Relaxed structures from a DFT study of interstitial O at the coincidence interface of C54 TiSi2(001) with Ru(0001)

They can include metastable forms and reference structures, such as a clean host or a free molecule. Learned potentials proposed many of the starting structures, and made any amorphous part.

A slab (ORu48Si56Ti28), relaxed in r2SCAN with the first 24 atoms held:
133
Lattice="9.5153 0 0 4.7153 8.2648 0 0 0 34.15" pbc="T T F"
Ru 4.803 2.753 12.722
Ru 9.56 2.753 12.722
Ru 7.16 6.886 12.722
Ru 11.917 6.886 12.722
Ru 0.071 0.02 12.765
Ru 4.828 0.02 12.765
Ru 2.451 1.391 12.802
Ru 7.209 1.391 12.802
Ru 2.429 4.152 12.765
Ru 7.186 4.152 12.765
Ru 4.808 5.523 12.802
Ru 9.566 5.523 12.802
Si 1.7 2.829 14.694
Si 6.458 2.829 14.694
Si 4.114 4.127 14.698
Si 8.872 4.127 14.698
Si 4.057 6.962 14.694
Si 8.815 6.962 14.694
Si 6.471 8.259 14.698
Si 11.229 8.259 14.698
Ti 4.128 1.396 14.869
Ti 8.885 1.396 14.869
Ti 6.485 5.529 14.869
Ti 11.243 5.529 14.869
Ru 1.663 0.003 6.504
Ru 6.421 0.003 6.504
Ru 4.032 1.382 6.505
Ru 8.79 1.382 6.505
Ru 1.649 2.764 6.503
Ru 6.407 2.764 6.503
Ru 4.021 4.136 6.504
Ru 8.778 4.136 6.504
Ru 6.39 5.515 6.506
Ru 11.147 5.515 6.505
Ru 4.007 6.896 6.503
Ru 8.765 6.896 6.503
Ru 0.073 0.011 8.525
Ru 4.831 0.011 8.525
Ru 2.446 1.387 8.524
Ru 7.203 1.387 8.524
Ru 4.816 2.761 8.522
Ru 9.574 2.761 8.522
Ru 2.431 4.143 8.525
Ru 7.188 4.143 8.525
Ru 4.803 5.519 8.524
Ru 9.561 5.519 8.524
Ru 7.174 6.893 8.522
Ru 11.931 6.893 8.522
Ru 1.664 0.004 10.619
Ru 6.421 0.004 10.619
Ru 4.026 1.385 10.639
Ru 8.784 1.384 10.639
Ru 1.639 2.765 10.62
Ru 6.396 2.765 10.619
Ru 4.021 4.136 10.619
Ru 8.779 4.136 10.619
Ru 6.384 5.517 10.639
Ru 11.142 5.517 10.639
Ru 3.996 6.897 10.619
Ru 8.754 6.897 10.62
Si 0.666 0.8 16.948
Si 5.424 0.798 16.946
Ti 5.359 3.552 16.913
Ti 10.117 3.551 16.917
Si 3.024 4.93 16.946
Si 7.782 4.931 16.948
Ti 7.717 7.683 16.917
Ti 12.475 7.684 16.915
Si 2.936 2.164 16.959
Si 7.694 2.166 16.959
Si 5.294 6.297 16.959
Si 10.051 6.295 16.959
Si 3.046 0.81 19.082
Si 7.805 0.809 19.078
Si 5.335 2.154 19.069
Si 10.093 2.154 19.078
Ti 2.991 3.547 19.086
Ti 7.751 3.547 19.089
Si 5.408 4.942 19.077
Si 10.163 4.943 19.083
Si 7.694 6.285 19.078
Si 12.452 6.287 19.069
Ti 5.351 7.679 19.085
Ti 10.107 7.679 19.084
Si 4.168 0.088 21.212
Si 8.925 0.089 21.212
Ti 1.811 1.481 21.217
Ti 6.567 1.484 21.204
Si 4.218 2.877 21.208
Si 8.975 2.872 21.221
Si 6.52 4.213 21.215
Si 11.282 4.219 21.216
Ti 4.168 5.611 21.205
Ti 8.926 5.61 21.219
Si 6.571 7.005 21.216
Si 11.33 7.004 21.205
Si 1.8 0.072 23.347
Si 6.535 0.085 23.318
Ti 4.188 1.493 23.331
Ti 8.947 1.469 23.349
Si 4.142 4.21 23.335
Ti 6.554 5.599 23.34
Ti 11.309 5.624 23.336
Si 4.21 7.007 23.326
Si 8.935 7.02 23.346
Si 1.82 2.889 23.354
Si 6.616 2.881 23.352
Si 8.915 4.199 23.361
Si 5.422 0.832 25.445
Ti 12.481 7.683 25.438
Si 0.656 0.763 25.482
Si 7.713 2.108 25.517
Si 2.959 2.172 25.463
Ti 5.346 3.542 25.485
Ti 10.135 3.546 25.543
Si 7.765 4.928 25.485
Si 3.019 4.984 25.479
Si 5.332 6.26 25.463
Si 10.091 6.324 25.461
Ti 7.731 7.689 25.537
Si 7.75 0.691 27.647
Si 2.975 1.01 27.617
Si 10.095 1.918 27.629
Ti 2.902 3.621 27.561
Si 10.144 5.161 27.605
Si 7.711 6.159 27.601
Ti 5.355 7.565 27.604
Ti 10.03 7.772 27.58
Si 5.433 2.178 27.676
Ti 7.89 3.506 27.662
Si 5.519 4.823 27.698
Si 12.35 6.394 27.654
O 6.16 3.44 28.761

A slab (ORu48Si56Ti28), relaxed in r2SCAN with the first 24 atoms held:
133
Lattice="9.5153 0 0 4.7153 8.2648 0 0 0 34.15" pbc="T T F"
Ru 4.803 2.753 12.722
Ru 9.56 2.753 12.722
Ru 7.16 6.886 12.722
Ru 11.917 6.886 12.722
Ru 0.071 0.02 12.765
Ru 4.828 0.02 12.765
Ru 2.451 1.391 12.802
Ru 7.209 1.391 12.802
Ru 2.429 4.152 12.765
Ru 7.186 4.152 12.765
Ru 4.808 5.523 12.802
Ru 9.566 5.523 12.802
Si 1.7 2.829 14.694
Si 6.458 2.829 14.694
Si 4.114 4.127 14.698
Si 8.872 4.127 14.698
Si 4.057 6.962 14.694
Si 8.815 6.962 14.694
Si 6.471 8.259 14.698
Si 11.229 8.259 14.698
Ti 4.128 1.396 14.869
Ti 8.885 1.396 14.869
Ti 6.485 5.529 14.869
Ti 11.243 5.529 14.869
Ru 1.663 0.003 6.504
Ru 6.421 0.003 6.504
Ru 4.032 1.383 6.505
Ru 8.79 1.383 6.505
Ru 1.649 2.764 6.503
Ru 6.407 2.764 6.503
Ru 4.021 4.136 6.504
Ru 8.778 4.136 6.504
Ru 6.389 5.515 6.505
Ru 11.147 5.515 6.505
Ru 4.007 6.896 6.503
Ru 8.765 6.897 6.503
Ru 0.073 0.011 8.525
Ru 4.831 0.011 8.525
Ru 2.445 1.387 8.524
Ru 7.203 1.387 8.524
Ru 4.816 2.761 8.522
Ru 9.574 2.761 8.522
Ru 2.43 4.144 8.525
Ru 7.188 4.143 8.525
Ru 4.803 5.519 8.524
Ru 9.561 5.519 8.524
Ru 7.174 6.893 8.522
Ru 11.931 6.893 8.522
Ru 1.664 0.004 10.619
Ru 6.421 0.004 10.619
Ru 4.026 1.385 10.639
Ru 8.784 1.385 10.638
Ru 1.638 2.765 10.62
Ru 6.396 2.765 10.619
Ru 4.021 4.136 10.619
Ru 8.779 4.136 10.619
Ru 6.384 5.517 10.639
Ru 11.141 5.517 10.639
Ru 3.996 6.897 10.62
Ru 8.754 6.897 10.619
Si 0.666 0.799 16.948
Si 5.424 0.799 16.946
Ti 10.116 3.55 16.917
Ti 5.359 3.55 16.915
Si 3.024 4.929 16.945
Si 7.781 4.93 16.948
Ti 7.716 7.683 16.916
Ti 12.474 7.684 16.915
Si 2.935 2.164 16.958
Si 7.693 2.164 16.96
Si 5.293 6.297 16.959
Si 10.05 6.295 16.957
Si 3.045 0.811 19.081
Si 7.803 0.809 19.078
Si 5.334 2.151 19.071
Si 10.093 2.152 19.076
Ti 2.993 3.547 19.085
Ti 7.75 3.545 19.09
Si 5.408 4.941 19.078
Si 10.162 4.942 19.08
Si 7.692 6.285 19.075
Si 12.451 6.286 19.068
Ti 5.35 7.679 19.087
Ti 10.105 7.679 19.082
Si 4.166 0.087 21.209
Si 8.923 0.088 21.212
Ti 1.809 1.476 21.219
Ti 6.566 1.485 21.211
Si 4.216 2.875 21.212
Si 8.973 2.869 21.221
Si 6.52 4.212 21.219
Si 11.279 4.212 21.21
Ti 4.166 5.605 21.204
Ti 8.923 5.609 21.213
Si 6.571 7.001 21.216
Si 11.326 7.003 21.2
Si 6.539 0.074 23.314
Ti 4.183 1.485 23.336
Si 1.829 2.888 23.347
Si 4.139 4.204 23.348
Si 8.907 4.201 23.344
Ti 6.55 5.604 23.344
Ti 11.306 5.619 23.323
Si 4.201 7.003 23.312
Si 8.938 7.022 23.337
Si 1.797 0.07 23.354
Ti 8.943 1.469 23.353
Si 6.597 2.879 23.365
Si 5.392 0.775 25.448
Si 10.077 6.278 25.448
Ti 12.502 7.678 25.426
Si 0.67 0.804 25.49
Si 7.73 2.108 25.514
Si 3.001 2.204 25.479
Ti 5.354 3.533 25.535
Ti 10.125 3.549 25.522
Si 7.758 4.913 25.468
Si 2.995 4.991 25.468
Si 5.322 6.283 25.461
Ti 7.727 7.677 25.537
Si 2.812 0.984 27.552
Si 5.616 1.986 27.562
Ti 7.784 3.514 27.613
Ti 2.927 3.664 27.576
Si 5.363 5.044 27.592
Si 10.154 5.081 27.605
Si 7.678 6.099 27.602
Si 12.344 6.38 27.624
Ti 5.309 7.658 27.611
Ti 9.988 7.688 27.573
Si 7.74 0.626 27.693
Si 10.023 2.067 27.663
O 4.309 1.228 28.501
